Relaxed surfaces of CsSc2Sb2 (I4/mmm)

Miller indices refer to the conventional cell with roughly a = 4.8 Å, c = 15.8 Å. A slab's termination, or an adsorbate's site, needn't be the most stable one. Unless it was free, the lattice is the bulk crystal's, which may come from another functional.

A (001) slab (4 Cs, 8 Sb and 8 Sc atoms), relaxed in r2SCAN+rVV10:
20
Lattice="6.8907 0 0 0 6.8907 0 0 0 31.7566" pbc="T T F"
Cs 3.445 0 8.553
Sb 0 0 10.472
Sb 3.445 3.445 10.472
Sc 1.704 1.741 12.025
Sc 5.187 1.741 12.025
Sc 1.704 5.149 12.025
Sc 5.187 5.149 12.025
Sb 3.445 0 13.528
Sb 0 3.445 13.615
Cs 0 0 15.872
Cs 3.445 3.445 15.872
Sb 3.445 0 18.128
Sb 0 3.445 18.215
Sc 1.741 1.704 19.718
Sc 5.149 1.704 19.718
Sc 1.741 5.187 19.718
Sc 5.149 5.187 19.718
Sb 0 0 21.27
Sb 3.445 3.445 21.27
Cs 0 3.445 23.189

A (103) slab (6 Cs, 12 Sb and 12 Sc atoms), relaxed in r2SCAN+rVV10:
30
Lattice="4.8725 0 0 0 21.2157 0 0 0 25.2086" pbc="T T F"
Sc 2.436 9.391 8.373
Sc 0 19.999 8.373
Sb 2.436 6.585 8.868
Sb 0 17.193 8.868
Sb 0 10.599 9.043
Sb 2.436 21.207 9.043
Cs 0 3.266 9.191
Cs 2.436 13.874 9.191
Sc 0 7.79 9.885
Sc 2.436 18.398 9.885
Sc 2.436 6.133 11.71
Sc 0 16.741 11.71
Sb 2.436 3.34 12.461
Sb 0 13.948 12.461
Cs 0 0 12.604
Cs 2.436 10.608 12.604
Sb 0 7.268 12.748
Sb 2.436 17.875 12.748
Sc 0 4.474 13.499
Sc 2.436 15.082 13.499
Sc 2.436 2.818 15.323
Sc 0 13.426 15.323
Cs 2.436 7.342 16.017
Cs 0 17.95 16.017
Sb 2.436 0.009 16.166
Sb 0 10.617 16.166
Sb 0 4.023 16.34
Sb 2.436 14.631 16.34
Sc 0 1.217 16.836
Sc 2.436 11.824 16.836

A (102) slab (6 Cs, 12 Sb and 12 Sc atoms, net moment 0.1 μB), relaxed in r2SCAN+rVV10:
30
Lattice="4.8725 0 0 0 18.2045 0 0 0 28.3266" pbc="T T F"
Sb 2.436 0.385 8.149
Sc 0 1.413 8.968
Cs 0 15.394 9.091
Sc 0 10.89 9.193
Sb 2.436 12.206 9.615
Sb 0 8.245 10.25
Sc 2.436 0.573 11.038
Sc 2.436 9.634 11.003
Cs 2.436 5.147 11.247
Sb 0 1.957 11.805
Sb 2.436 16.194 12.342
Sc 0 8.417 13.125
Cs 0 12.97 13.097
Sc 0 17.548 13.104
Sb 2.436 9.741 13.909
Sb 0 5.829 14.417
Cs 2.436 2.6 15.23
Sc 2.436 7.153 15.202
Sc 2.436 16.226 15.222
Sb 0 17.58 15.984
Sb 2.436 13.613 16.521
Cs 0 10.423 17.079
Sc 0 5.935 17.324
Sc 0 14.997 17.288
Sb 2.436 7.325 18.076
Sb 0 3.363 18.711
Sc 2.436 4.679 19.133
Cs 2.436 0.176 19.236
Sc 2.436 14.157 19.358
Sb 0 15.184 20.178

A (104) slab (8 Cs, 16 Sb and 16 Sc atoms, net moment 0.8 μB), relaxed in r2SCAN+rVV10 with the first 15 atoms held:
40
Lattice="4.8725 0 0 0 24.8252 0 0 0 28.4519" pbc="T T F"
Sb 2.436 21.491 12.424
Cs 0 0 12.717
Sc 2.436 6.206 12.717
Sc 2.436 18.619 12.717
Sb 2.436 3.335 13.01
Sb 0 7.165 13.933
Sc 0 4.294 14.226
Cs 2.436 10.5 14.226
Sc 0 16.706 14.226
Sb 0 13.835 14.519
Sb 2.436 17.665 15.442
Sc 2.436 2.381 15.735
Sc 2.436 14.794 15.735
Cs 0 21 15.735
Sb 2.436 24.335 16.028
Cs 2.436 18.445 8.427
Sc 0 24.28 8.421
Sb 0 21.428 8.483
Sb 2.436 0.564 9.228
Sc 2.436 22.495 9.696
Cs 0 3.768 9.8
Sc 2.436 9.899 9.891
Sb 2.436 7.061 9.975
Sb 0 11.026 10.687
Sc 0 8.116 11.171
Sc 0 20.539 11.241
Cs 2.436 14.155 11.42
Sb 0 17.614 11.444
Sb 0 3.344 16.925
Cs 2.436 6.703 17.184
Sc 0 0.49 17.305
Sc 0 12.857 17.27
Sb 0 9.958 17.709
Sb 2.436 13.894 18.462
Sc 2.436 11.051 18.555
Cs 0 17.154 18.659
Sc 2.436 23.235 18.731
Sb 2.436 20.336 19.197
Sb 0 24.159 19.903
Sc 0 21.375 20.108

A (215) slab (12 Cs, 24 Sb and 24 Sc atoms), relaxed in r2SCAN+rVV10:
60
Lattice="10.8951 0 0 0 18.8452 0 0 0 26.1588" pbc="T T F"
Sb 1.062 0.09 8.335
Sc 9.928 1.895 8.285
Sb 6.509 9.512 8.335
Sc 4.48 11.318 8.285
Cs 3.423 7.072 8.765
Cs 8.87 16.495 8.765
Sc 2.234 2.456 9.131
Sb 0.1 4.42 9.096
Sc 7.682 11.879 9.131
Sb 5.548 13.843 9.096
Sb 7.604 1.315 9.768
Sb 2.157 10.738 9.768
Sc 5.428 3.089 9.999
Sc 10.876 12.512 9.999
Cs 9.71 8.147 10.268
Cs 4.263 17.569 10.268
Sc 8.714 3.786 10.799
Sb 6.49 5.619 10.837
Sc 3.266 13.209 10.799
Sb 1.043 15.041 10.837
Sb 3.295 2.471 11.815
Sc 1.124 4.385 11.786
Sb 8.742 11.894 11.815
Sc 6.571 13.808 11.786
Cs 10.849 0.028 12.245
Cs 5.401 9.451 12.245
Sc 4.36 5.015 12.677
Sb 2.195 6.914 12.665
Sc 9.808 14.437 12.677
Sb 7.642 16.337 12.665
Sb 9.79 3.769 13.493
Sc 7.625 5.668 13.482
Sb 4.342 13.191 13.493
Sc 2.177 15.09 13.482
Cs 6.583 1.231 13.914
Cs 1.136 10.654 13.914
Sb 8.69 8.211 14.343
Sb 3.243 17.634 14.343
Sc 10.861 6.297 14.373
Sc 5.413 15.72 14.373
Sb 5.494 5.064 15.322
Sb 0.047 14.486 15.322
Sc 3.271 6.896 15.36
Sc 8.719 16.319 15.36
Cs 2.274 2.536 15.891
Cs 7.722 11.958 15.891
Sc 6.557 7.593 16.16
Sc 1.109 17.016 16.16
Sb 4.38 9.367 16.391
Sb 9.828 18.79 16.391
Sc 9.75 8.226 17.028
Sc 4.303 17.649 17.028
Sb 0.989 6.262 17.063
Sb 6.437 15.685 17.063
Cs 8.562 3.61 17.394
Cs 3.114 13.033 17.394
Sb 5.475 1.17 17.823
Sb 0.028 10.593 17.823
Sc 2.057 8.787 17.873
Sc 7.505 18.21 17.873

A (217) slab (14 Cs, 28 Sb and 28 Sc atoms, net moment 0.8 μB), relaxed in r2SCAN+rVV10:
70
Lattice="10.8951 0 0 2.179 21.6587 0 0 0 27.209" pbc="T T F"
Cs 11.904 18.783 8.361
Sc 6.658 2.569 8.742
Sc 7.739 13.566 8.658
Sb 8.728 0.783 8.997
Sb 9.777 11.797 8.971
Sb 8.803 16.21 9.011
Sb 7.718 5.173 9.09
Sc 10.946 14.267 9.337
Sc 9.879 3.291 9.4
Cs 6.818 9.237 9.702
Cs 7.67 20.144 9.903
Sc 2.17 4.159 10.1
Sc 3.248 15.061 10.093
Sb 4.298 2.309 10.25
Sb 5.403 13.246 10.192
Sb 3.282 6.778 10.527
Sb 4.303 17.729 10.502
Sc 6.51 15.859 10.786
Sc 5.449 4.905 10.861
Cs 2.068 10.72 11.12
Cs 1.066 0.006 11.38
Sc 8.755 5.698 11.706
Sc 9.827 16.567 11.683
Sb 10.949 3.84 12.023
Sb 12.012 14.692 11.978
Sb 9.779 8.336 12.206
Sb 10.873 19.208 12.161
Sc 1.096 6.515 12.385
Sc 2.166 17.349 12.427
Cs 8.665 12.294 12.828
Cs 7.598 1.482 12.923
Sc 4.367 7.257 13.15
Sc 5.428 18.104 13.159
Sb 6.531 5.386 13.519
Sb 7.592 16.228 13.457
Sb 5.454 9.873 13.69
Sb 6.571 20.69 13.752
Sc 8.735 18.814 14.05
Sc 7.618 8.001 14.059
Cs 4.386 13.777 14.286
Cs 3.319 2.964 14.381
Sc 10.888 8.743 14.824
Sc 11.997 19.569 14.782
Sb 2.205 6.923 15.003
Sb 3.29 17.709 15.048
Sb 10.867 0.566 15.231
Sb 11.931 11.418 15.186
Sc 3.229 9.561 15.503
Sc 4.337 20.35 15.526
Cs 10.919 15.252 15.829
Cs 9.916 4.539 16.089
Sc 6.536 10.354 16.348
Sc 7.653 21.059 16.423
Sb 8.703 8.481 16.682
Sb 9.861 19.188 16.707
Sb 6.582 2.013 17.017
Sb 7.686 12.95 16.959
Sc 8.737 0.198 17.116
Sc 9.814 11.099 17.109
Cs 6.494 16.773 17.306
Cs 5.166 6.022 17.507
Sc 2.106 11.968 17.809
Sc 1.038 0.992 17.872
Sb 4.267 10.085 18.119
Sb 2.207 3.461 18.238
Sb 3.257 14.475 18.212
Sb 5.361 20.707 18.198
Sc 5.327 12.69 18.467
Sc 4.245 1.692 18.551
Cs 2.26 18.135 18.848

A (217) slab (14 Cs, 28 Sb and 28 Sc atoms), relaxed in r2SCAN+rVV10 with the first 26 atoms held:
70
Lattice="10.8951 0 0 2.179 21.6587 0 0 0 26.8222" pbc="T T F"
Sc 9.806 8.867 11.671
Sc 10.895 19.697 11.671
Sb 1.09 7.001 11.988
Sb 2.179 17.83 11.988
Sb 9.806 0.672 12.127
Sb 10.895 11.501 12.127
Sc 2.179 9.635 12.444
Sc 3.269 20.464 12.444
Cs 8.716 4.604 12.831
Cs 9.806 15.433 12.831
Sc 5.448 10.402 13.218
Sc 6.537 21.231 13.218
Sb 7.627 8.536 13.535
Sb 8.716 19.365 13.535
Sb 5.448 2.207 13.674
Sb 6.537 13.036 13.674
Sc 7.627 0.34 13.991
Sc 8.716 11.169 13.991
Cs 4.358 6.138 14.378
Cs 5.448 16.968 14.378
Sc 10.895 1.107 14.765
Sc 11.985 11.937 14.765
Sb 3.269 10.07 15.082
Sb 4.358 20.899 15.082
Sb 1.09 3.741 15.221
Sb 2.179 14.571 15.221
Cs 10.827 0.274 8.386
Cs 11.917 11.103 8.386
Sc 7.761 5.823 8.74
Sc 8.851 16.653 8.74
Sb 9.817 4.002 8.911
Sb 10.907 14.832 8.911
Sb 8.809 8.468 9.006
Sb 9.898 19.298 9.006
Sc 10.946 6.516 9.353
Sc 12.036 17.345 9.353
Cs 6.582 1.659 9.861
Cs 7.671 12.488 9.861
Sc 3.254 7.361 10.131
Sc 4.343 18.19 10.131
Sb 5.397 5.533 10.228
Sb 6.486 16.362 10.228
Sb 4.332 10.016 10.545
Sb 5.422 20.845 10.545
Sc 6.537 8.14 10.838
Sc 7.626 18.969 10.838
Cs 2.154 3.163 11.351
Cs 3.243 13.993 11.351
Sc 3.257 1.861 15.53
Sc 4.346 12.69 15.53
Cs 10.984 7.72 16.091
Cs 12.073 18.549 16.091
Sc 6.563 2.687 16.309
Sc 7.652 13.516 16.309
Sb 8.722 0.821 16.617
Sb 9.812 11.65 16.617
Sb 7.693 5.275 16.944
Sb 8.783 16.104 16.944
Sc 9.833 3.434 17.103
Sc 10.923 14.263 17.103
Cs 6.313 9.215 17.517
Cs 7.402 20.045 17.517
Sc 2.146 4.215 17.869
Sc 3.235 15.044 17.869
Sb 4.348 2.361 18.13
Sb 5.437 13.19 18.13
Sb 3.312 6.687 18.217
Sb 4.402 17.516 18.217
Sc 5.389 4.972 18.541
Sc 6.479 15.801 18.541

A (101) slab (6 Cs, 12 Sb and 12 Sc atoms), relaxed in r2SCAN+rVV10:
30
Lattice="4.8725 0 0 0 16.1301 0 0 0 28.9275" pbc="T T F"
Sb 2.436 2.622 8.209
Sb 0 10.687 8.209
Sc 0 3.842 8.72
Sc 2.436 11.907 8.72
Cs 2.436 7.935 9.964
Cs 0 16 9.964
Sc 2.436 3.547 10.951
Sc 0 11.612 10.951
Sb 0 5.072 11.335
Sb 2.436 13.137 11.335
Sb 2.436 1.399 12.888
Sb 0 9.464 12.888
Sc 0 2.906 13.277
Sc 2.436 10.971 13.277
Cs 2.436 6.593 14.464
Cs 0 14.658 14.464
Sc 2.436 2.215 15.651
Sc 0 10.28 15.651
Sb 0 3.723 16.039
Sb 2.436 11.788 16.039
Sb 2.436 0.049 17.593
Sb 0 8.114 17.593
Sc 0 1.575 17.977
Sc 2.436 9.64 17.977
Cs 2.436 5.251 18.963
Cs 0 13.316 18.963
Sc 2.436 1.28 20.208
Sc 0 9.345 20.208
Sb 0 2.5 20.718
Sb 2.436 10.565 20.718

A (105) slab (8 Cs, 16 Sb and 16 Sc atoms, net moment 1.6 μB), relaxed in r2SCAN+rVV10:
40
Lattice="4.8725 0 0 0 28.809 0 0 0 26.7825" pbc="T T F"
Cs 2.436 2.359 8.443
Sb 2.436 19.858 8.692
Sb 0 5.32 8.852
Sc 2.436 22.655 8.862
Sc 0 8.16 9.171
Sc 0 20.673 9.945
Sb 0 23.622 9.858
Sb 2.436 9.149 10.134
Sc 2.436 6.225 10.188
Cs 2.436 26.602 10.961
Cs 0 12.25 11.062
Sc 2.436 18.392 11.135
Sb 0 1.164 11.355
Sc 0 4.09 11.473
Sb 2.436 15.518 11.457
Sb 0 19.273 12.481
Sc 2.436 1.995 12.737
Sc 0 16.404 12.658
Sb 2.436 4.89 12.763
Cs 2.436 22.554 13.257
Cs 0 8.264 13.525
Sc 0 0.015 14.045
Sb 0 25.929 14.02
Sc 2.436 14.414 14.125
Sb 2.436 11.546 14.301
Sb 0 15.301 15.326
Sc 2.436 26.729 15.31
Sb 2.436 0.846 15.428
Sc 0 12.427 15.647
Cs 2.436 18.569 15.72
Cs 0 4.217 15.822
Sb 0 21.669 16.649
Sc 0 24.594 16.594
Sc 2.436 10.146 16.838
Sb 2.436 7.196 16.924
Sc 2.436 22.659 17.612
Sc 0 8.164 17.92
Sb 2.436 25.499 17.93
Sb 0 10.961 18.09
Cs 0 28.46 18.339

A (105) slab (8 Cs, 16 Sb and 16 Sc atoms), relaxed in r2SCAN+rVV10 with the first 14 atoms held:
40
Lattice="4.8725 0 0 0 28.809 0 0 0 26.1414" pbc="T T F"
Sc 2.436 2.052 11.441
Sb 0 13.57 11.432
Sc 0 16.456 11.441
Sb 2.436 27.974 11.432
Sc 2.436 14.396 12.741
Sc 0 28.801 12.741
Sb 0 2.878 12.75
Sb 2.436 17.283 12.75
Cs 2.436 6.164 13.391
Cs 0 20.568 13.391
Sb 0 9.449 14.032
Sc 0 12.336 14.041
Sb 2.436 23.854 14.032
Sc 2.436 26.74 14.041
Cs 0 0.248 8.471
Cs 2.436 14.653 8.471
Sb 2.436 3.206 8.788
Sb 0 17.611 8.788
Sc 2.436 6.043 9.055
Sc 0 20.448 9.055
Sb 0 7.093 9.941
Sb 2.436 21.498 9.941
Sc 0 4.151 10.129
Sc 2.436 18.555 10.129
Cs 2.436 10.109 11.021
Cs 0 24.514 11.021
Sb 2.436 13.17 15.322
Sb 0 27.575 15.322
Sc 2.436 10.296 15.424
Sc 0 24.701 15.424
Cs 2.436 2.005 15.937
Cs 0 16.41 15.937
Sc 0 8.069 16.609
Sc 2.436 22.474 16.609
Sb 0 5.139 16.743
Sb 2.436 19.543 16.743
Sc 2.436 6.07 17.77
Sc 0 20.474 17.77
Sb 2.436 8.862 17.875
Sb 0 23.267 17.875

A (112) slab (8 Cs, 16 Sb and 16 Sc atoms), relaxed in r2SCAN+rVV10:
40
Lattice="6.8907 0 0 0 16.8499 0 0 0 27.6899" pbc="T T F"
Sb 0 7.801 8.367
Sb 0 16.226 8.367
Cs 3.445 1.382 8.97
Cs 3.445 9.807 8.97
Sc 1.707 5.789 9.102
Sc 5.184 5.789 9.102
Sc 1.707 14.214 9.102
Sc 5.184 14.214 9.102
Sb 0 3.628 10.028
Sb 0 12.053 10.028
Sb 3.445 6.334 11.342
Sb 3.445 14.759 11.342
Cs 0 0.031 12.265
Sc 1.714 4.225 12.263
Sc 5.176 4.225 12.263
Cs 0 8.456 12.265
Sc 1.714 12.65 12.263
Sc 5.176 12.65 12.263
Sb 3.445 2.123 13.205
Sb 3.445 10.548 13.205
Sb 0 4.893 14.485
Sb 0 13.318 14.485
Sc 1.731 2.791 15.427
Sc 5.16 2.791 15.427
Cs 3.445 6.985 15.425
Sc 1.731 11.216 15.427
Sc 5.16 11.216 15.427
Cs 3.445 15.41 15.425
Sb 0 0.682 16.348
Sb 0 9.107 16.348
Sb 3.445 3.388 17.662
Sb 3.445 11.813 17.662
Sc 1.739 1.227 18.588
Sc 5.152 1.227 18.588
Sc 1.739 9.652 18.588
Sc 5.152 9.652 18.588
Cs 0 5.634 18.72
Cs 0 14.059 18.72
Sb 3.445 7.64 19.323
Sb 3.445 16.065 19.323

A (113) slab (8 Cs, 16 Sb and 16 Sc atoms, net moment 1.2 μB), relaxed in r2SCAN+rVV10 with the first 14 atoms held:
40
Lattice="6.8907 0 0 3.4453 18.5276 0 0 0 27.8175" pbc="T T F"
Sb 3.445 10.856 11.913
Sc 1.723 8.61 12.479
Sc 5.168 8.61 12.479
Sb 3.445 6.364 13.045
Cs 6.891 12.761 13.194
Sb 6.891 0.631 13.343
Sc 5.168 16.913 13.909
Sc 8.613 16.913 13.909
Sb 3.445 14.667 14.475
Cs 3.445 2.537 14.624
Sb 6.891 8.934 14.773
Sc 1.723 6.688 15.338
Sc 5.168 6.688 15.338
Sb 6.891 4.442 15.904
Sc 6.517 18.36 8.739
Sb 3.656 18.3 8.821
Cs 3.455 6.172 9.088
Sb 6.894 12.696 9.195
Sc 5.184 10.597 9.618
Sc 8.601 10.596 9.617
Sb 3.598 2.417 10.114
Sb 6.892 8.268 10.152
Cs 3.464 14.64 10.16
Sc 5.349 0.367 10.939
Sc 1.748 0.528 11.129
Sb 6.925 16.755 11.561
Cs 6.893 4.36 11.77
Cs 3.443 10.938 16.047
Sb 6.856 17.07 16.257
Sc 8.588 14.77 16.688
Sc 4.987 14.931 16.879
Cs 6.872 0.658 17.657
Sb 3.444 7.03 17.666
Sb 6.738 12.881 17.703
Sc 1.735 4.702 18.2
Sc 5.152 4.701 18.199
Sb 3.442 2.602 18.623
Cs 6.881 9.126 18.73
Sb 3.235 15.526 18.996
Sc 7.264 15.466 19.079

A (116) slab (10 Cs, 20 Sb and 20 Sc atoms), relaxed in r2SCAN+rVV10:
50
Lattice="6.8907 0 0 0 25.7638 0 0 0 25.0336" pbc="T T F"
Sb 0 9.828 8.162
Sb 0 22.71 8.162
Sc 1.713 12.144 8.413
Sc 5.178 12.144 8.413
Sc 1.713 25.026 8.413
Sc 5.178 25.026 8.413
Cs 0 5.404 8.492
Cs 0 18.285 8.492
Sb 0 1.423 8.698
Sb 0 14.305 8.698
Sb 3.445 6.826 10.221
Sb 3.445 19.708 10.221
Sc 1.733 9.165 10.351
Sc 5.157 9.165 10.351
Sc 1.733 22.047 10.351
Sc 5.157 22.047 10.351
Cs 3.445 2.657 10.557
Sb 3.445 11.473 10.625
Cs 3.445 15.539 10.557
Sb 3.445 24.355 10.625
Sb 0 4.141 12.418
Sb 0 17.023 12.418
Cs 0 0 12.517
Sc 1.728 6.441 12.517
Sc 5.163 6.441 12.517
Cs 0 12.882 12.517
Sc 1.728 19.323 12.517
Sc 5.163 19.323 12.517
Sb 0 8.741 12.616
Sb 0 21.623 12.616
Sb 3.445 1.409 14.409
Sb 3.445 14.291 14.409
Cs 3.445 10.225 14.477
Cs 3.445 23.107 14.477
Sc 1.733 3.717 14.683
Sc 5.157 3.717 14.683
Sc 1.733 16.599 14.683
Sc 5.157 16.599 14.683
Sb 3.445 6.056 14.813
Sb 3.445 18.938 14.813
Sb 0 11.459 16.336
Sb 0 24.34 16.336
Cs 0 7.478 16.542
Cs 0 20.36 16.542
Sc 1.713 0.738 16.62
Sc 5.178 0.738 16.62
Sc 1.713 13.62 16.62
Sc 5.178 13.62 16.62
Sb 0 3.054 16.871
Sb 0 15.935 16.871

A (213) slab (12 Cs, 24 Sb and 24 Sc atoms, net moment 0.1 μB), relaxed in r2SCAN+rVV10:
60
Lattice="10.8951 0 0 -2.179 16.7085 0 0 0 28.412" pbc="T T F"
Cs 7.955 11.048 8.435
Sb -0.004 13.517 8.432
Sb 1.28 5.125 8.452
Sc 10.008 6.686 8.827
Sc 8.839 15.278 8.785
Sc 2.293 7.324 9.732
Sc 1.152 15.665 9.721
Sb 1.18 0.835 10.128
Cs 4.418 3.468 10.107
Sb 7.591 6.088 10.122
Sb 0.045 9.114 10.095
Sb 6.517 14.382 10.122
Cs 3.144 11.832 10.206
Sc 4.355 16.104 10.701
Sc 5.44 7.757 10.773
Sc 8.706 8.208 11.701
Sc 7.627 16.583 11.657
Sb 7.593 1.681 12.069
Cs -0.037 4.195 12.108
Sb 6.521 10.085 12.063
Cs -1.085 12.646 12.232
Sb 2.221 15.12 12.348
Sb 3.296 6.766 12.378
Sc 2.214 0.268 12.739
Sc 1.111 8.616 12.739
Sc 5.453 0.717 13.734
Sc 4.367 9.086 13.729
Sb 3.282 2.564 14.119
Sb 2.184 10.932 14.096
Cs 6.533 5.099 14.215
Cs 5.452 13.486 14.197
Sb 9.801 7.653 14.316
Sb 8.702 16.02 14.293
Sc 8.71 1.159 14.678
Sc 7.618 9.499 14.683
Sc 1.055 1.608 15.673
Sc -0.022 9.969 15.673
Sb 8.689 11.819 16.034
Sb 9.764 3.464 16.064
Cs 2.174 5.939 16.18
Sb 6.571 0.195 16.343
Sb 5.464 8.499 16.349
Cs 1.126 14.39 16.304
Sc 3.278 10.377 16.711
Sc 4.358 2.002 16.755
Sc 6.544 10.827 17.639
Sc 7.63 2.481 17.711
Cs 8.841 6.752 18.206
Sb 2.089 1.041 18.284
Sb 5.468 4.202 18.29
Sb 1.044 9.471 18.317
Sb 4.394 12.497 18.29
Cs 7.566 15.116 18.305
Sc -0.062 2.92 18.691
Sc -1.204 11.261 18.68
Sc 3.146 3.306 19.627
Sc 1.976 11.899 19.585
Sb 1.094 5.067 19.98
Cs 4.03 7.536 19.977
Sb -0.191 13.46 19.96

A (114) slab (8 Cs, 16 Sb and 16 Sc atoms), relaxed in r2SCAN+rVV10:
40
Lattice="6.8907 0 0 0 20.6486 0 0 0 27.1415" pbc="T T F"
Sb 0 16.393 8.318
Sc 1.717 14.263 8.488
Sc 5.174 14.263 8.488
Sb 0 11.955 8.844
Cs 3.445 18.209 9.426
Cs 0 7.95 9.924
Sb 0 4.127 10.746
Sc 1.71 1.956 10.842
Sc 5.18 1.956 10.842
Sb 3.445 14.203 10.808
Sb 0 20.265 11.012
Sc 1.728 11.912 11.128
Sc 5.163 11.912 11.128
Sb 3.445 9.621 11.489
Cs 0 16.021 12.233
Cs 3.445 5.667 12.414
Sb 3.445 1.75 13.134
Sc 1.715 20.115 13.325
Sc 5.176 20.115 13.325
Sb 0 11.961 13.444
Sb 3.445 17.837 13.692
Sc 1.73 9.683 13.811
Sc 5.161 9.683 13.811
Sb 0 7.399 14
Cs 0 3.482 14.721
Cs 3.445 13.779 14.9
Sb 0 20.177 15.647
Sc 1.717 17.886 16.007
Sc 5.173 17.886 16.007
Sb 3.445 9.532 16.123
Sc 1.735 7.192 16.293
Sc 5.156 7.192 16.293
Sb 0 15.595 16.327
Sb 3.445 5.021 16.388
Cs 3.445 1.2 17.211
Cs 0 11.589 17.708
Sb 3.445 17.843 18.291
Sc 1.728 15.535 18.647
Sc 5.162 15.535 18.647
Sb 3.445 13.405 18.815
